Relaxed structures: LaPtGa2

The outermost plane of Ga on both faces of a (001) film of LaPtGa2 was replaced by Al, In or Sn. The film has 16 atoms in its cell. They relaxed, at the in-plane lattice that an earlier step gave it.

A (001) film of LaPtGa2, about 9 Å thick (on the ordered crystal's own axes), relaxed in PBEsol:
16
Lattice="9.2181 0.0001 0 -1.0172 4.2092 0 0 0 19.4225" pbc="T T F"
Ga 8.08 1.953 6.413
Ga 3.972 3.187 6.399
Pt 5.7 1.378 6.625
La 1.936 0.468 6.698
Pt 2.511 2.834 8.518
Ga 0.078 2.246 8.62
La 6.304 3.751 8.648
Ga 4.377 1.058 8.741
Ga 3.824 3.152 10.681
La 1.896 0.458 10.774
Ga 8.123 1.963 10.803
Pt 5.69 1.375 10.904
La 6.265 3.742 12.725
Pt 2.501 2.832 12.798
Ga 4.229 1.022 13.023
Ga 0.121 2.257 13.01

A (001) film of LaPtGa2, about 9 Å thick (on the ordered crystal's own axes), relaxed in r2SCAN:
16
Lattice="9.2181 0.0001 0 -1.0172 4.2092 0 0 0 19.4225" pbc="T T F"
Ga 8.09 1.955 6.35
Ga 3.977 3.189 6.359
La 1.925 0.465 6.607
Pt 5.707 1.379 6.593
Pt 2.518 2.836 8.507
Ga 0.068 2.244 8.586
Ga 4.382 1.059 8.724
La 6.326 3.756 8.665
Ga 3.818 3.15 10.699
La 1.875 0.453 10.758
Ga 8.133 1.966 10.837
Pt 5.683 1.373 10.916
Pt 2.494 2.83 12.829
La 6.276 3.744 12.816
Ga 4.224 1.021 13.063
Ga 0.111 2.254 13.072

A (001) film of LaPtGa2, about 9 Å thick (on the ordered crystal's own axes), with Al for the outermost Ga, relaxed in PBEsol:
16
Lattice="9.2181 0.0001 0 -1.0172 4.2092 0 0 0 19.6231" pbc="T T F"
Al 8.019 1.938 6.464
Al 4.011 3.197 6.576
Pt 5.679 1.372 6.723
La 1.911 0.462 6.782
Pt 2.508 2.834 8.587
Ga 0.05 2.239 8.687
La 6.332 3.758 8.816
Ga 4.387 1.06 8.853
La 1.869 0.452 10.807
Ga 3.813 3.149 10.77
Ga 8.151 1.97 10.936
Pt 5.693 1.376 11.036
La 6.29 3.748 12.841
Pt 2.522 2.837 12.9
Al 4.19 1.013 13.047
Al 0.182 2.272 13.159

A (001) film of LaPtGa2, about 9 Å thick (on the ordered crystal's own axes), with Al for the outermost Ga, relaxed in r2SCAN:
16
Lattice="9.2181 0.0001 0 -1.0172 4.2092 0 0 0 19.6231" pbc="T T F"
Al 8.015 1.937 6.412
Al 4.027 3.201 6.541
La 1.905 0.46 6.687
Pt 5.681 1.373 6.691
Ga 0.043 2.238 8.647
Pt 2.522 2.837 8.559
Ga 4.402 1.064 8.84
La 6.352 3.763 8.849
La 1.849 0.447 10.774
Ga 3.799 3.146 10.783
Ga 8.158 1.971 10.976
Pt 5.679 1.372 11.064
Pt 2.52 2.837 12.932
La 6.296 3.749 12.937
Al 4.173 1.009 13.082
Al 0.186 2.273 13.211

A (001) film of LaPtGa2, about 9 Å thick (on the ordered crystal's own axes), with In for the outermost Ga, relaxed in PBEsol:
16
Lattice="9.2181 0.0001 0 -1.0172 4.2092 0 0 0 19.6231" pbc="T T F"
In 8.175 1.976 6.044
In 3.906 3.172 6.08
La 1.943 0.47 6.776
Pt 5.727 1.384 6.843
Pt 2.511 2.834 8.603
Ga 0.062 2.243 8.699
La 6.332 3.758 8.733
Ga 4.34 1.049 8.877
Ga 3.861 3.16 10.746
La 1.869 0.452 10.89
Ga 8.139 1.967 10.924
Pt 5.69 1.375 11.02
Pt 2.473 2.825 12.78
La 6.258 3.74 12.847
In 4.295 1.038 13.543
In 0.026 2.234 13.579

A (001) film of LaPtGa2, about 9 Å thick (on the ordered crystal's own axes), with In for the outermost Ga, relaxed in r2SCAN:
16
Lattice="9.2181 0.0001 0 -1.0172 4.2092 0 0 0 19.6231" pbc="T T F"
In 8.127 1.964 5.99
In 3.932 3.178 5.951
La 1.946 0.47 6.699
Pt 5.685 1.374 6.814
Pt 2.52 2.837 8.577
Ga 0.065 2.243 8.679
La 6.344 3.761 8.737
Ga 4.342 1.049 8.876
Ga 3.859 3.16 10.747
La 1.857 0.449 10.886
Ga 8.136 1.966 10.944
Pt 5.68 1.373 11.046
Pt 2.516 2.836 12.809
La 6.255 3.739 12.924
In 0.074 2.245 13.633
In 4.269 1.032 13.672

A (001) film of LaPtGa2, about 9 Å thick (on the ordered crystal's own axes), with Sn for the outermost Ga, relaxed in PBEsol:
16
Lattice="9.2181 0.0001 0 -1.0172 4.2092 0 0 0 19.6231" pbc="T T F"
Sn 3.824 3.152 6.195
Sn 8.234 1.99 6.322
La 1.951 0.472 6.722
Pt 5.713 1.381 6.68
Pt 2.542 2.842 8.675
La 6.294 3.748 8.66
Ga 4.358 1.053 8.79
Ga 0.125 2.258 8.769
Ga 3.843 3.156 10.833
Pt 5.659 1.368 10.948
Ga 8.075 1.952 10.854
La 1.907 0.461 10.963
Pt 2.488 2.829 12.943
La 6.249 3.738 12.901
Sn -0.033 2.219 13.301
Sn 4.377 1.058 13.428

A (001) film of LaPtGa2, about 9 Å thick (on the ordered crystal's own axes), with Sn for the outermost Ga, relaxed in r2SCAN:
16
Lattice="9.2181 0.0001 0 -1.0172 4.2092 0 0 0 19.6231" pbc="T T F"
Sn 3.827 3.152 6.131
Sn 8.224 1.987 6.304
La 1.951 0.471 6.64
Pt 5.698 1.377 6.638
Pt 2.555 2.845 8.662
La 6.306 3.751 8.652
Ga 4.362 1.054 8.773
Ga 0.133 2.26 8.759
Ga 3.839 3.155 10.85
Ga 8.068 1.95 10.864
La 1.895 0.458 10.971
Pt 5.646 1.364 10.961
Pt 2.503 2.832 12.985
La 6.25 3.738 12.983
Sn -0.023 2.222 13.319
Sn 4.373 1.057 13.492
